Relaxed surfaces of Cd2Be3SSe4 (P1)

Miller indices refer to the conventional cell with roughly a = 10.2 Å, b = 6.7 Å, c = 6.3 Å, alpha = 90.0°, beta = 90.0°, gamma = 109.3°. A slab's termination, or an adsorbate's site, needn't be the most stable one. Unless it was free, the lattice is the bulk crystal's, which may come from another functional.

A (100) slab (12 Be, 8 Cd, 4 S and 16 Se atoms), relaxed in r2SCAN+rVV10 with the first 16 atoms held:
40
Lattice="6.2785 0 0 -0.0105 6.7156 0 0 0 31.7291" pbc="T T F"
Cd 0.097 1.185 12.758
Cd 3.238 5.533 12.897
Se 3.763 1.398 12.971
Se 0.618 5.333 13
Se 0.982 2.424 14.88
Be 3.209 2.426 14.897
S 4.127 4.284 14.907
Be 6.216 4.354 14.921
Se 3.763 1.369 16.808
Se 0.607 5.316 16.853
Cd 3.225 5.509 16.919
Cd 0.092 1.167 16.979
Be 3.246 2.235 18.814
Be 0.119 4.468 18.88
Se 1.005 2.389 19.111
Se 4.126 4.285 19.066
Se 0.556 1.864 7.125
Se 3.691 4.96 7.053
Cd 2.988 2.542 7.632
Cd 6.106 4.292 7.645
Be 3.272 5.65 9.115
Be 0.165 1.189 9.197
Se 4.147 1.006 9.422
Se 1.014 5.788 9.449
S 1.02 2.436 10.742
Se 4.152 4.318 10.752
Be 3.168 2.292 10.995
Be 0.158 4.384 11.011
Se 4.113 0.9 20.405
S 0.965 5.716 20.4
Be 0.119 0.956 20.597
Be 3.118 5.592 20.578
Se 0.59 1.904 22.588
Cd 3.246 2.078 22.639
Cd 0.114 4.539 22.558
Se 3.723 4.691 22.561
Be 6.021 0.595 24.123
Be 2.966 6.023 24.12
S 4.106 0.862 24.679
Se 0.944 5.673 24.778

A (100) slab (12 Be, 8 Cd, 4 S and 16 Se atoms), relaxed in r2SCAN+rVV10 with the first 17 atoms held:
40
Lattice="6.2785 0 0 -0.0105 6.7156 0 0 0 31.7366" pbc="T T F"
Se 1.005 2.389 11.422
Se 4.126 0.884 12.689
S 0.981 5.738 12.67
Be 0.121 0.96 12.935
Be 3.122 5.589 12.915
Cd 0.05 4.478 14.687
Cd 3.202 2.111 14.826
Se 0.581 1.91 14.928
Se 3.716 4.692 14.899
S 4.09 0.862 16.835
Be 6.18 0.932 16.849
Se 0.935 5.717 16.808
Be 3.162 5.719 16.826
Se 3.716 4.663 18.737
Se 0.571 1.894 18.782
Cd 3.189 2.086 18.848
Cd 0.045 4.46 18.907
Se 1.004 2.412 6.946
S 4.156 4.288 7.08
Be 3.022 2.734 7.624
Be 6.067 4.026 7.653
Cd 0.174 1.252 9.149
Cd 3.272 5.489 9.114
Se 3.786 1.378 9.16
Se 0.62 5.335 9.201
Be 3.251 2.247 11.16
Be 0.119 4.474 11.217
Se 4.119 4.308 11.353
Be 3.199 5.525 20.737
Be 0.084 1.05 20.805
Se 4.078 0.874 21.003
Se 0.949 5.67 21.043
S 0.91 2.284 22.341
Se 4.055 4.19 22.332
Be 3.075 2.156 22.616
Be 0.069 4.256 22.632
Cd 5.996 0.747 24.02
Cd 2.866 5.726 24.104
Se 3.585 1.436 24.654
Se 0.443 5.053 24.668

A (4-30) slab (36 Be, 24 Cd, 12 S and 48 Se atoms), relaxed in r2SCAN+rVV10 with the first 40 atoms held:
120
Lattice="6.2785 0 0 0.1504 33.2862 0 0 0 24.6971" pbc="T T F"
Se 0.664 8.974 11.122
Se 0.7 15.622 11.127
Se 4.266 24.197 11.071
S 4.22 17.824 11.203
Se 1.041 1.796 11.345
Cd 0.128 4.254 11.349
Cd 3.285 8.963 11.347
Be 0.204 11.176 11.292
Se 4.209 11.427 11.349
Cd 3.318 15.468 11.262
Be 6.309 17.776 11.257
Be 0.259 24.267 11.322
Be 3.282 2.13 11.36
Be 3.262 22.213 11.434
Be 3.348 28.738 11.537
Se 1.122 28.754 11.544
Cd 0.237 31.211 11.528
Se 3.799 4.301 11.61
Se 3.903 30.92 11.607
S 1.121 22.351 11.686
Se 4.162 0.89 13.011
Se 0.711 18.954 13.063
Se 0.747 25.601 13.068
S 4.267 27.803 13.144
Be 0.25 21.156 13.233
Cd 3.365 25.448 13.202
Be 6.356 27.756 13.197
Be 0.156 0.96 13.262
Se 1.088 11.775 13.286
Be 3.328 12.109 13.3
Cd 0.175 14.233 13.289
Cd 3.332 18.942 13.288
Se 4.256 21.407 13.29
Be 3.308 32.193 13.375
Se 1.018 5.447 13.485
Be 3.245 5.431 13.478
Se 3.799 7.613 13.548
Cd 0.133 7.904 13.468
Se 3.845 14.28 13.55
S 1.167 32.33 13.626
Se 0.599 22.234 7.119
Se 0.653 28.954 7.068
Se 4.168 4.217 7.167
S 4.274 31.258 7.168
Se 1.032 8.682 7.43
Se 1.114 14.976 7.421
Se 4.274 24.825 7.417
Se 3.686 11.156 7.571
Se 3.71 17.695 7.557
Cd 3.112 29.175 7.729
S 1.041 2.374 7.844
Cd 6.19 17.19 7.843
Cd 3.056 22.593 7.799
Be 6.116 30.824 7.752
Be 6.227 24.092 7.921
Be 6.166 4.036 7.965
Cd 6.199 10.91 8.006
Be 3.058 15.683 7.986
Be 3.051 2.63 8.058
Be 3.025 9.178 8.054
Se 4.228 14.235 9.132
Se 0.782 32.262 9.137
Se 0.652 5.676 9.197
S 4.164 7.907 9.168
Be 6.289 7.853 9.205
Be 0.182 1.192 9.335
Cd 3.294 5.517 9.268
Cd 0.249 27.668 9.309
Cd 3.42 32.2 9.325
Se 4.17 1.389 9.448
Be 0.26 14.278 9.354
Se 1.139 25.16 9.43
Be 3.439 25.428 9.372
Be 3.214 12.232 9.453
Be 3.301 18.706 9.528
Cd 0.197 21.241 9.533
Se 1.054 18.762 9.569
Se 3.85 20.922 9.663
Se 3.916 27.617 9.671
S 1.065 12.353 9.761
Se 4.191 10.867 14.937
Se 0.637 2.316 15.033
Se 0.765 28.915 14.999
S 4.15 4.488 15.096
Cd 3.268 2.105 15.207
Be 6.257 4.509 15.213
Se 1.143 21.871 15.159
Be 0.347 31.148 15.223
Se 4.299 31.357 15.232
Be 0.188 10.918 15.256
Be 3.415 22.084 15.277
Cd 3.392 28.855 15.296
Be 3.238 8.878 15.352
Cd 0.197 17.799 15.424
Cd 0.266 24.35 15.368
Be 3.315 15.355 15.509
Se 3.854 17.558 15.478
Se 3.901 24.295 15.521
S 1.055 8.981 15.567
Se 1.058 15.325 15.56
Be 6.186 7.607 16.635
Be 0.12 20.613 16.604
Cd 3.026 12.394 16.723
Be 6.08 13.969 16.681
Be 3.046 19.181 16.712
Be 3.133 32.454 16.734
Cd 3.016 5.967 16.773
Cd 6.09 0.655 16.883
Be 3.011 25.701 16.948
Se 4.283 20.927 16.959
Cd 6.272 27.398 16.987
Se 0.518 5.582 17.123
Se 4.198 8.189 17.229
Se 0.542 12.011 17.154
S 4.214 14.502 17.156
Se 1.177 31.707 17.2
S 1.147 19.085 17.37
Se 3.642 1.012 17.582
Se 3.779 27.608 17.557
Se 1.09 25.201 17.697

A (010) slab (12 Be, 8 Cd, 4 S and 16 Se atoms), relaxed in r2SCAN+rVV10 with the first 16 atoms held:
40
Lattice="6.2785 0 0 0.0362 10.2089 0 0 0 26.1472" pbc="T T F"
Se 4.172 5.476 10.827
Be 0.166 5.713 10.937
Se 0.654 7.906 11.057
Cd 3.272 7.909 11.261
Cd 0.097 2.422 12.118
Se 3.763 2.293 12.391
Be 3.169 4.464 12.572
S 1.027 4.744 12.63
Cd 0.128 8.648 13.517
Se 3.799 8.877 13.65
Se 0.982 0.839 13.997
Be 3.209 0.823 14.005
Se 4.163 5.351 14.39
Be 0.157 5.144 14.544
Be 3.282 7.277 15.139
Se 1.041 7.049 15.383
Se 3.663 6.437 7.152
Se 1.027 8.927 7.481
Cd 6.161 6.65 7.621
Se 4.164 3.026 8.001
Be 3.01 8.288 8.008
Be 6.104 2.994 8.823
Be 3.363 4.936 8.764
Se 1.045 4.787 9.062
S 4.157 9.343 9.33
Be 6.278 9.344 9.389
Se 0.64 1.268 9.824
Cd 3.276 1.496 9.886
S 4.126 1.449 15.763
Be 6.234 1.36 15.902
Se 0.614 3.557 16.11
Cd 3.241 3.771 16.332
Se 4.17 7.718 17.181
Cd 2.961 10.015 17.177
Be 0.238 8.035 17.312
Se 0.458 0.032 17.625
Cd 6.07 4.938 18.187
Be 2.886 6.377 18.384
Se 3.635 4.428 18.855
S 1.036 6.951 18.895

A (210) slab (24 Be, 16 Cd, 8 S and 32 Se atoms), relaxed in r2SCAN+rVV10 with the first 40 atoms held:
80
Lattice="6.2785 0 0 0.0153 19.405 0 0 0 25.8504" pbc="T T F"
S 1.027 4.189 10.519
Se 0.643 11.392 10.592
Se 0.643 19.149 10.582
Cd 3.264 19.374 10.593
Be 3.169 3.938 10.657
Cd 3.261 11.527 10.745
Be 3.282 7.744 10.769
Se 1.008 15.691 10.773
Be 3.234 15.684 10.789
Se 1.041 7.731 11.103
Se 4.163 5.796 11.457
Cd 0.097 2.094 11.645
Be 0.157 5.74 11.708
S 4.152 17.294 11.719
Be 6.242 17.347 11.766
Se 3.763 2.174 11.936
Be 0.156 9.651 11.932
Se 3.788 13.82 11.926
Se 4.162 9.4 12.003
Cd 0.118 13.559 11.974
S 1.017 10.021 13.847
Se 0.618 5.577 13.911
Cd 3.238 5.802 13.921
Se 0.633 17.225 13.921
Be 3.158 9.77 13.985
Se 0.982 2.119 14.102
Be 3.209 2.112 14.118
Be 3.271 13.577 14.097
Cd 3.251 17.36 14.074
Se 1.031 13.564 14.431
Se 4.152 11.628 14.786
S 4.127 3.721 15.047
Cd 0.086 7.927 14.974
Be 0.147 11.572 15.037
Be 6.216 3.775 15.094
Se 3.763 0.247 15.254
Se 3.752 8.007 15.264
Se 4.151 15.233 15.332
Be 0.145 15.484 15.261
Cd 0.107 19.392 15.302
Se 0.473 5.504 7.127
Se 0.449 13.336 7.12
Se 0.976 9.861 7.218
S 1.021 17.793 7.222
Se 0.985 1.922 7.656
Cd 2.886 13.497 7.734
Cd 2.909 5.679 7.775
Be 2.947 9.818 7.946
Be 2.876 17.635 7.856
Be 3.053 1.83 7.999
Se 4.178 19.376 8.062
S 4.136 11.42 8.314
Be 0.025 11.511 8.35
Cd 0.171 15.671 8.256
Be 0.249 19.347 8.355
Cd 0.245 7.728 8.53
Be 0.225 3.825 8.551
Se 3.848 7.966 8.622
Se 3.808 15.784 8.583
Se 4.162 3.573 8.657
Se 0.643 3.597 17.249
Se 0.628 11.468 17.225
S 0.984 15.827 17.184
Cd 3.305 11.666 17.35
Be 3.202 15.591 17.378
Cd 3.301 3.78 17.483
Be 3.256 7.943 17.516
Se 0.956 8.004 17.516
Be 3.338 19.392 17.472
Be 6.192 17.471 17.81
Se 1.022 19.347 17.817
Be 5.928 9.66 17.908
Be 6.047 1.738 18.003
Cd 5.957 13.8 17.965
Cd 6.006 5.844 18.179
Se 4.116 17.445 18.214
S 4.067 9.566 18.51
Se 4.088 1.633 18.74
Se 3.56 6.083 18.714
Se 3.551 13.884 18.758
